Relaxed structures: P-4m2 CdZnTe2(100) [zincblende (110)] on P21/c TaON(11-1)

3 cells of CdZnTe2(100) on 2 of TaON(11-1), with [001] along [101]; the film is strained by +2.8% and −4.8% in the plane and +0.1% along its normal. The learned potential PET-MAD placed the film on the substrate, for up to three pairs of terminations. DFT then relaxed up to 6 Å on each side of the interface, with the rest of the substrate held and the rest of the film rigid, and the same atoms of each slab alone.

The interface (15 Cd, 48 N, 48 O, 48 Ta, 30 Te and 15 Zn atoms), relaxed in r2SCAN+rVV10:
204
Lattice="6.5438 0 0 -0.3362 12.6887 0 0 0 53.76" pbc="T T F"
O 4.089 2.143 7.064
O 0.649 8.487 7.064
N 1.186 1.317 7.362
N 5.754 4.385 7.406
N 4.29 7.661 7.362
N 2.314 10.729 7.406
O 5.665 0.135 7.82
Ta 5.869 2.36 7.831
O 2.225 6.479 7.82
Ta 2.429 8.705 7.831
O 2.901 4.214 8.113
Ta 4.271 5.789 8.074
O 6.005 10.558 8.113
Ta 0.831 12.133 8.074
Ta 2.66 2.187 8.409
Ta 0.931 5.063 8.377
Ta 5.764 8.532 8.409
Ta 4.035 11.407 8.377
N 3.007 0.143 8.844
N 6.111 6.487 8.844
N 0.81 3.153 9.081
N 3.914 9.498 9.081
O 4.774 2.341 9.429
O 1.334 8.686 9.429
O 3.967 6.031 10.005
O 0.528 12.375 10.005
N 1.282 5.365 10.394
N 4.386 11.709 10.394
N 2.562 2.02 10.579
N 5.666 8.365 10.579
Ta 5.969 6.264 10.884
Ta 2.529 12.609 10.884
Ta 1.175 3.397 11.125
O 5.7 4.272 11.095
Ta 4.279 9.741 11.125
O 2.26 10.617 11.095
O 6.407 1.862 11.437
Ta 4.399 2.723 11.351
O 2.967 8.206 11.437
Ta 0.959 9.067 11.351
Ta 2.67 6.247 11.624
Ta 5.774 12.591 11.624
N 3.019 4.136 11.88
N 6.123 10.48 11.88
N 4.255 0.787 12.107
N 0.815 7.132 12.107
O 1.554 0.071 12.439
O 4.658 6.415 12.439
O 0.877 3.72 13.111
O 3.981 10.065 13.111
N 4.733 3.007 13.445
N 1.293 9.351 13.445
N 2.523 6.002 13.676
N 5.626 12.346 13.676
Ta 2.867 3.895 13.933
Ta 5.971 10.239 13.933
Ta 4.587 1.079 14.207
O 2.597 1.918 14.164
Ta 1.147 7.424 14.207
O 5.701 8.262 14.164
Ta 1.284 0.358 14.409
Ta 4.388 6.702 14.409
O 6.378 5.863 14.451
O 2.938 12.207 14.451
Ta 6.108 3.886 14.682
Ta 2.668 10.23 14.682
N 6.453 1.779 14.939
N 3.013 8.124 14.939
N 4.243 4.774 15.17
N 0.803 11.119 15.17
O 1.554 4.061 15.504
O 4.658 10.405 15.504
O 4.317 1.366 16.176
O 0.877 7.71 16.176
N 1.629 0.652 16.51
N 4.733 6.997 16.51
N 5.963 3.648 16.741
N 2.523 9.992 16.741
Ta 6.307 1.541 16.998
Ta 2.867 7.885 16.998
O 2.597 5.908 17.229
O 5.701 12.252 17.229
Ta 4.587 5.069 17.271
Ta 1.147 11.414 17.271
O 3.274 3.509 17.516
Ta 1.284 4.348 17.473
O -0.166 9.853 17.516
Ta 4.388 10.692 17.473
Ta 3.004 1.532 17.747
Ta 6.108 7.876 17.747
N -0.091 5.769 18.004
N 3.013 12.114 18.004
N 1.139 2.42 18.235
N 4.243 8.765 18.235
O 4.994 1.707 18.569
O 1.554 8.051 18.569
O 4.317 5.356 19.241
O 0.877 11.701 19.241
N 1.622 4.663 19.579
N 4.722 10.979 19.558
N 2.849 1.282 19.8
N 5.964 7.626 19.812
Ta 6.304 5.533 20.051
Ta 2.864 11.866 20.053
Ta 1.47 2.708 20.302
O 6.009 3.568 20.252
Ta 4.582 9.05 20.345
O 2.583 9.902 20.278
Ta 4.705 1.996 20.538
O 0.168 1.161 20.572
O 3.27 7.492 20.601
Ta 1.265 8.384 20.572
Ta 3.017 5.509 20.818
Ta 6.094 11.85 20.786
N 3.327 3.405 21.064
N -0.123 9.763 21.073
N 4.578 0.043 21.287
N 1.15 6.418 21.318
O 1.525 12.039 21.628
O 5.017 5.727 21.686
O 1.112 3.111 22.243
O 4.281 9.357 22.288
N 5.063 2.218 22.581
N 1.581 8.701 22.672
N 5.952 11.635 22.831
N 2.86 5.226 22.856
Ta 3.219 3.194 23.168
Ta 6.255 9.585 23.249
O 2.889 1.191 23.296
Ta 1.476 6.689 23.28
Ta 4.895 0.33 23.354
O 6.069 7.52 23.547
Ta 4.71 5.946 23.627
Ta 1.228 12.343 23.552
O 3.246 11.538 23.661
Ta -0.039 3.039 23.796
O 0.226 5.271 23.93
Ta 3.074 9.409 23.943
N 3.261 7.373 24.099
N 0.128 1.046 24.247
N 4.72 3.992 24.245
N 1.144 10.538 24.489
O 1.816 3.216 24.643
O 4.939 9.652 24.619
Te 3.564 0.64 26.337
Zn 1.43 11.244 26.427
Zn 2.314 2.95 26.528
Te 3.525 5.268 26.721
Te 2.922 9.191 26.873
Zn 1.903 6.968 27.603
Te 0.474 2.804 28.607
Cd 5.041 0.753 28.71
Te 0.099 11.428 28.73
Cd 4.921 9.297 28.789
Cd 5.039 4.715 28.967
Te -0.008 7.058 29.221
Te 3.409 0.775 31
Zn 1.703 2.794 30.978
Te 3.183 9.269 31.039
Zn 1.536 11.328 31.002
Te 3.238 4.921 31.096
Zn 1.764 7.097 31.159
Cd 5.097 0.7 33.266
Te 0.324 2.85 33.265
Cd 4.985 4.93 33.266
Te 0.212 7.079 33.265
Cd 4.873 9.159 33.266
Te 0.099 11.309 33.265
Te 3.38 0.744 35.483
Zn 1.776 2.83 35.484
Te 3.268 4.973 35.483
Zn 1.664 7.059 35.484
Te 3.156 9.203 35.483
Zn 1.552 11.289 35.484
Cd 5.097 0.7 37.703
Te 0.324 2.85 37.702
Cd 4.985 4.93 37.703
Te 0.212 7.079 37.702
Cd 4.873 9.159 37.703
Te 0.099 11.309 37.702
Te 3.38 0.744 39.92
Zn 1.776 2.83 39.921
Te 3.268 4.973 39.92
Zn 1.664 7.059 39.921
Te 3.156 9.203 39.92
Zn 1.552 11.289 39.921
Cd 5.097 0.7 42.14
Te 0.324 2.85 42.139
Cd 4.985 4.93 42.14
Te 0.212 7.079 42.139
Cd 4.873 9.159 42.14
Te 0.099 11.309 42.139
Te 3.353 0.75 44.337
Te 3.241 4.979 44.337
Te 3.129 9.209 44.337
Zn 1.724 2.838 44.415
Zn 1.612 7.067 44.415
Zn 1.5 11.297 44.415
Cd 5.556 0.677 45.965
Cd 5.444 4.907 45.965
Cd 5.332 9.137 45.965
Te 0.51 2.837 46.721
Te 0.398 7.066 46.721
Te 0.286 11.296 46.721

The strained slab of P-4m2 CdZnTe2(100) [zincblende (110)] alone (15 Cd, 30 Te and 15 Zn atoms), relaxed in r2SCAN+rVV10:
60
Lattice="6.5438 0 0 -0.3362 12.6887 0 0 0 33.6" pbc="T T F"
Te 3.438 0.73 6.619
Te 3.326 4.959 6.619
Te 3.214 9.189 6.619
Zn 2.199 2.813 7.479
Zn 2.086 7.042 7.479
Zn 1.974 11.272 7.479
Cd 5.024 0.696 8.93
Cd 4.912 4.926 8.93
Cd 4.8 9.155 8.93
Te 0.264 2.844 9.186
Te 0.152 7.074 9.186
Te 0.04 11.303 9.186
Te 3.394 0.729 11.269
Te 3.282 4.958 11.269
Te 3.17 9.188 11.269
Zn 1.782 2.813 11.358
Zn 1.67 7.043 11.358
Zn 1.558 11.272 11.358
Cd 5.069 0.673 13.527
Te 0.295 2.823 13.525
Cd 4.957 4.903 13.527
Te 0.183 7.052 13.525
Cd 4.845 9.132 13.527
Te 0.071 11.282 13.525
Te 3.352 0.717 15.744
Zn 1.747 2.803 15.744
Te 3.24 4.946 15.744
Zn 1.635 7.032 15.744
Te 3.127 9.176 15.744
Zn 1.523 11.262 15.744
Cd 5.069 0.673 17.963
Te 0.295 2.823 17.962
Cd 4.957 4.903 17.963
Te 0.183 7.052 17.962
Cd 4.845 9.132 17.963
Te 0.071 11.282 17.962
Te 3.352 0.717 20.181
Zn 1.747 2.803 20.181
Te 3.24 4.946 20.181
Zn 1.635 7.032 20.181
Te 3.127 9.176 20.181
Zn 1.523 11.262 20.181
Cd 5.069 0.673 22.401
Te 0.295 2.823 22.399
Cd 4.957 4.903 22.401
Te 0.183 7.052 22.399
Cd 4.845 9.132 22.401
Te 0.071 11.282 22.399
Te 3.325 0.723 24.597
Te 3.212 4.952 24.597
Te 3.1 9.182 24.597
Zn 1.695 2.811 24.675
Zn 1.583 7.04 24.675
Zn 1.471 11.27 24.675
Cd 5.528 0.651 26.225
Cd 5.416 4.88 26.225
Cd 5.304 9.11 26.225
Te 0.481 2.81 26.982
Te 0.369 7.039 26.982
Te 0.257 11.269 26.982

The strained slab of P-4m2 CdZnTe2(100) [zincblende (110)] alone (15 Cd, 30 Te and 15 Zn atoms), relaxed in r2SCAN+rVV10:
60
Lattice="6.5438 0 0 -0.3362 12.6887 0 0 0 33.6" pbc="T T F"
Te 2.232 0.924 6.62
Te 2.121 5.154 6.622
Te 2.008 9.382 6.621
Cd 3.726 3.083 7.393
Cd 3.614 7.312 7.392
Cd 3.501 11.542 7.394
Zn 1.007 0.923 8.918
Zn 0.895 5.153 8.918
Zn 0.783 9.381 8.918
Te 5.926 3.012 9.024
Te 5.814 7.241 9.023
Te 5.703 11.47 9.025
Te 2.425 0.913 11.189
Cd 4.2 3.067 11.247
Te 2.313 5.143 11.189
Cd 4.089 7.297 11.246
Te 2.201 9.373 11.189
Cd 3.977 11.526 11.246
Zn 0.999 0.909 13.424
Te 5.939 2.995 13.424
Zn 0.887 5.139 13.424
Te 5.827 7.225 13.424
Zn 0.775 9.369 13.424
Te 5.715 11.454 13.424
Te 2.452 0.889 15.642
Cd 4.222 3.039 15.643
Te 2.34 5.119 15.642
Cd 4.11 7.269 15.643
Te 2.228 9.349 15.642
Cd 3.998 11.498 15.643
Zn 0.999 0.909 17.861
Te 5.939 2.995 17.861
Zn 0.887 5.139 17.861
Te 5.827 7.225 17.861
Zn 0.775 9.369 17.861
Te 5.715 11.454 17.861
Te 2.452 0.889 20.079
Cd 4.222 3.039 20.081
Te 2.34 5.119 20.079
Cd 4.11 7.269 20.081
Te 2.228 9.349 20.079
Cd 3.998 11.498 20.081
Zn 0.999 0.909 22.298
Te 5.939 2.995 22.298
Zn 0.887 5.139 22.298
Te 5.827 7.225 22.298
Zn 0.775 9.369 22.298
Te 5.715 11.454 22.298
Te 2.534 0.901 24.439
Te 2.422 5.13 24.439
Te 2.31 9.36 24.439
Cd 4.331 3.049 24.643
Cd 4.219 7.279 24.643
Cd 4.106 11.508 24.643
Zn 0.594 0.935 26.141
Zn 0.482 5.164 26.141
Zn 0.37 9.394 26.141
Te 5.884 3.018 26.98
Te 5.772 7.248 26.98
Te 5.66 11.477 26.98
